Relaxed crystal structures

Hf3Fe8Al (R3m), relaxed in r2SCAN:
{"group": "R3m", "cell": {"a": 4.914, "c": 24.053}, "sites": [["Hf", "3a", 0, 0, 0], ["Hf", "3a", 0, 0, 0.1271], ["Hf", "3a", 0, 0, 0.5055], ["Fe", "3a", 0, 0, 0.3143], ["Fe", "3a", 0, 0, 0.8147], ["Fe", "9b", 0.167, 0.833, 0.3974], ["Fe", "9b", 0.1674, 0.8326, 0.8988], ["Al", "3a", 0, 0, 0.6287]]}

CrFe11Si4 (R-3m), relaxed in r2SCAN:
{"group": "R-3m", "cell": {"a": 3.983, "c": 38.78}, "sites": [["Cr", "3a", 0, 0, 0], ["Fe", "3b", 0, 0, 0.5], ["Fe", "6c", 0, 0, 0.0615], ["Fe", "6c", 0, 0, 0.1877], ["Fe", "6c", 0, 0, 0.25], ["Fe", "6c", 0, 0, 0.3139], ["Fe", "6c", 0, 0, 0.4373], ["Si", "6c", 0, 0, 0.1249], ["Si", "6c", 0, 0, 0.3752]]}

CrFe11Si4 (P4mm), relaxed in r2SCAN:
{"group": "P4mm", "cell": {"a": 5.663, "c": 5.58}, "sites": [["Cr", "1a", 0, 0, 0], ["Fe", "1b", 0.5, 0.5, 0.0201], ["Fe", "2c", 0.5, 0, 0.5001], ["Fe", "4d", 0.2478, 0.2478, 0.245], ["Fe", "4d", 0.2544, 0.2544, 0.7524], ["Si", "1a", 0, 0, 0.5035], ["Si", "1b", 0.5, 0.5, 0.4979], ["Si", "2c", 0.5, 0, 0.9965]]}

TmFe3Si2 (P6/mmm), relaxed in r2SCAN:
{"group": "P6/mmm", "cell": {"a": 5.063, "c": 3.786}, "sites": [["Tm", "1a", 0, 0, 0], ["Fe", "3g", 0.5, 0, 0.5], ["Si", "2c", "1/3", "2/3", 0]]}

Fe6CoGe (R-3m), relaxed in r2SCAN:
{"group": "R-3m", "cell": {"a": 8.134, "c": 4.941}, "sites": [["Ge", "3a", 0, 0, 0], ["Co", "3b", 0, 0, 0.5], ["Fe", "9d", 0.5, 0, 0.5], ["Fe", "9e", 0.5, 0, 0]]}
